Relaxed point defects in ThBa3B24 (Im-3m)

Each is one defect in a periodic cell, named by the atoms that it adds and removes. Nearby atoms may have rearranged, and its site needn't be the most stable one. Unless it was free, the lattice is the bulk crystal's, which may come from another functional.

One interstitial H atom (B48Ba6HTh2), relaxed in r2SCAN with the lattice free:
57
Lattice="8.4386 0 0 0 0 8.4527 -8.4386 -8.4526 8.4527" pbc="T T T"
Th 0.042 0 0.016
Ba 4.234 0 0.017
B -0.844 -2.108 2.125
B 0.867 -2.118 2.135
B 3.372 -2.115 2.132
B 5.088 -2.108 2.125
B 2.117 -0.854 2.112
B 6.343 -0.856 2.125
B -2.096 -2.112 3.384
B 2.117 -2.088 3.38
Ba 0.02 -4.226 4.243
H 2.266 -4.226 4.243
Th 4.217 -4.226 4.243
Ba 0.013 0 4.243
Ba 4.229 0 4.243
B -2.096 -2.112 5.103
B 2.117 -2.088 5.106
B -5.067 -6.337 6.354
B -3.351 -6.344 6.361
B -0.844 -6.344 6.361
B 0.867 -6.334 6.351
B -2.096 -5.085 6.357
B 2.117 -5.089 6.381
B -2.096 -3.367 6.357
B 2.117 -3.363 6.381
B -0.844 -2.108 6.361
B 0.867 -2.118 6.351
B 3.372 -2.115 6.354
B 5.088 -2.108 6.361
B 2.117 -0.853 6.374
B 6.343 -0.856 6.361
B -6.322 -6.357 7.615
B -2.096 -6.344 7.613
B -2.096 -2.108 7.613
B 2.117 -2.095 7.615
Ba -4.21 -4.226 8.469
Ba 0.013 -4.226 8.469
B -6.322 -6.357 9.323
B -2.096 -6.344 9.326
B -2.096 -2.108 9.326
B 2.117 -2.095 9.323
B -6.322 -7.598 10.564
B -2.096 -7.596 10.578
B -5.067 -6.337 10.585
B -3.351 -6.344 10.578
B -0.844 -6.344 10.578
B 0.867 -6.334 10.588
B -2.096 -5.085 10.582
B 2.117 -5.089 10.557
B -2.096 -3.367 10.582
B 2.117 -3.363 10.557
B -6.322 -6.364 11.832
B -2.096 -6.34 11.836
B -6.322 -6.364 13.559
B -2.096 -6.34 13.555
B -6.322 -7.598 14.827
B -2.096 -7.596 14.814
